Relaxed surfaces of Sr4PbO6 (R-3c)

Miller indices refer to the conventional cell with roughly a = 10.1 Å, c = 11.9 Å. A slab's termination, or an adsorbate's site, needn't be the most stable one. Unless it was free, the lattice is the bulk crystal's, which may come from another functional.

A (11-20) slab with H added as an adsorbate (1 H, 24 O, 4 Pb and 16 Sr atoms, net moment 1 μB), relaxed in r2SCAN with the first 22 atoms held:
45
Lattice="7.0676 0 0 -0.1158 9.9534 0 0 0 24.0175" pbc="T T F"
O 0.45 6.191 6.578
O 2.91 8.739 6.578
Sr 0.969 0.708 6.728
Sr 2.507 4.269 6.728
Sr 5.214 7.465 7.113
O 3.06 1.949 7.261
O 0.416 3.028 7.261
O 4.715 4.995 7.603
O 5.713 9.936 7.603
Sr 5.272 2.488 8.067
Pb 6.89 4.979 8.188
Pb 3.538 9.951 8.188
Sr 1.68 7.465 8.265
O 1.95 5.054 8.983
O 1.41 9.876 8.983
O 6.536 6.842 9.352
O 3.892 8.088 9.352
Sr 1.738 2.488 9.739
O 4.182 1.191 9.93
O 6.361 3.786 9.93
Sr 4.194 5.656 10.128
Sr 6.234 9.274 10.128
Sr 0.699 5.657 11.415
Sr 2.709 9.263 11.366
O 0.586 1.241 11.543
O 2.872 3.809 11.629
Sr 5.282 2.458 11.774
O 0.352 8.087 12.106
O 3.057 6.859 12.2
O 4.963 9.829 12.512
O 5.594 5.038 12.635
Sr 5.241 7.465 13.245
Pb 0.005 9.948 13.279
Sr 1.806 2.448 13.421
Pb 3.4 4.952 13.404
O 2.265 0.041 13.761
O 1.197 4.988 14.013
O 6.656 1.856 14.282
O 4.006 2.917 14.334
Sr 1.681 7.56 14.432
Sr 4.444 0.491 14.816
Sr 6.164 4.04 14.798
O 6.565 8.668 14.911
O 3.837 7.948 15.39
H 4.673 7.901 15.866

A (11-20) slab (24 O, 4 Pb and 16 Sr atoms), relaxed in r2SCAN with the first 22 atoms held:
44
Lattice="7.0676 0 0 -0.1158 9.9534 0 0 0 24.0175" pbc="T T F"
O 0.45 6.191 6.578
O 2.91 8.739 6.578
Sr 0.969 0.708 6.728
Sr 2.507 4.269 6.728
Sr 5.214 7.465 7.113
O 3.06 1.949 7.261
O 0.416 3.028 7.261
O 4.715 4.995 7.603
O 5.713 9.936 7.603
Sr 5.272 2.488 8.067
Pb 6.89 4.979 8.188
Pb 3.538 9.951 8.188
Sr 1.68 7.465 8.265
O 1.95 5.054 8.983
O 1.41 9.876 8.983
O 6.536 6.842 9.352
O 3.892 8.088 9.352
Sr 1.738 2.488 9.739
O 4.182 1.191 9.93
O 6.361 3.786 9.93
Sr 4.194 5.656 10.128
Sr 6.234 9.274 10.128
Sr 0.662 5.654 11.39
Sr 2.704 9.268 11.391
O 0.647 1.191 11.589
O 2.83 3.782 11.586
Sr 5.273 2.487 11.775
O 3.008 6.838 12.165
O 0.362 8.085 12.164
O 5.488 5.05 12.535
O 4.948 9.871 12.533
Pb 3.36 4.973 13.327
Sr 5.217 7.459 13.259
Pb 0.007 9.947 13.331
Sr 1.743 2.482 13.45
O 1.184 4.986 13.911
O 2.183 9.929 13.913
O 3.959 3.021 14.249
O 6.602 1.941 14.265
Sr 1.688 7.46 14.404
Sr 4.506 0.706 14.785
Sr 6.045 4.259 14.788
O 3.983 6.183 14.938
O 6.453 8.73 14.938

A (11-20) slab (24 O, 4 Pb and 16 Sr atoms), relaxed in HSE06+D4 with the first 22 atoms held:
44
Lattice="7.0676 0 0 -0.1158 9.9534 0 0 0 24.0175" pbc="T T F"
O 0.45 6.191 6.578
O 2.91 8.739 6.578
Sr 0.969 0.708 6.728
Sr 2.507 4.269 6.728
Sr 5.214 7.465 7.113
O 3.06 1.949 7.261
O 0.416 3.028 7.261
O 4.715 4.995 7.603
O 5.713 9.936 7.603
Sr 5.272 2.488 8.067
Pb 6.89 4.979 8.188
Pb 3.538 9.951 8.188
Sr 1.68 7.465 8.265
O 1.95 5.054 8.983
O 1.41 9.876 8.983
O 6.536 6.842 9.352
O 3.892 8.088 9.352
Sr 1.738 2.488 9.739
O 4.182 1.191 9.93
O 6.361 3.786 9.93
Sr 4.194 5.656 10.128
Sr 6.234 9.274 10.128
Sr 0.654 5.663 11.362
Sr 2.706 9.267 11.362
O 0.639 1.19 11.57
O 2.836 3.787 11.57
Sr 5.272 2.488 11.747
O 3.004 6.833 12.138
O 0.356 8.097 12.138
O 5.472 5.065 12.505
O 4.956 9.865 12.505
Sr 5.214 7.465 13.224
Pb 0.124 -0.001 13.288
Pb 3.352 4.977 13.288
Sr 1.738 2.488 13.406
O 1.192 4.989 13.859
O 2.168 9.941 13.859
O 6.598 1.94 14.201
O 3.945 3.037 14.201
Sr 1.68 7.465 14.336
Sr 4.501 0.722 14.718
Sr 6.042 4.255 14.718
O 3.969 6.183 14.877
O 6.459 8.747 14.877

A (11-20) slab with H added as an adsorbate (1 H, 24 O, 4 Pb and 16 Sr atoms, net moment 1 μB), relaxed in HSE06+D4 with the first 22 atoms held:
45
Lattice="7.0676 0 0 -0.1158 9.9534 0 0 0 24.0175" pbc="T T F"
O 0.45 6.191 6.578
O 2.91 8.739 6.578
Sr 0.969 0.708 6.728
Sr 2.507 4.269 6.728
Sr 5.214 7.465 7.113
O 3.06 1.949 7.261
O 0.416 3.028 7.261
O 4.715 4.995 7.603
O 5.713 9.936 7.603
Sr 5.272 2.488 8.067
Pb 6.89 4.979 8.188
Pb 3.538 9.951 8.188
Sr 1.68 7.465 8.265
O 1.95 5.054 8.983
O 1.41 9.876 8.983
O 6.536 6.842 9.352
O 3.892 8.088 9.352
Sr 1.738 2.488 9.739
O 4.182 1.191 9.93
O 6.361 3.786 9.93
Sr 4.194 5.656 10.128
Sr 6.234 9.274 10.128
Sr 0.645 5.674 11.34
Sr 2.671 9.262 11.392
O 2.901 3.733 11.518
O 0.59 1.17 11.6
Sr 5.257 2.524 11.743
O 3.004 6.83 12.075
O 0.294 8.078 12.182
O 5.447 5.106 12.48
O 4.845 9.867 12.61
Pb 3.348 4.976 13.236
Sr 5.184 7.454 13.219
Pb 0.075 0.028 13.356
Sr 1.663 2.531 13.373
O 1.215 4.923 13.698
O 2.144 9.949 13.959
O 3.877 3.12 14.22
O 6.537 2.043 14.277
Sr 1.68 7.365 14.369
Sr 4.368 0.942 14.725
Sr 6.104 4.475 14.749
O 3.84 6.249 14.846
O 6.611 6.944 15.337
H 5.82 7.038 15.872
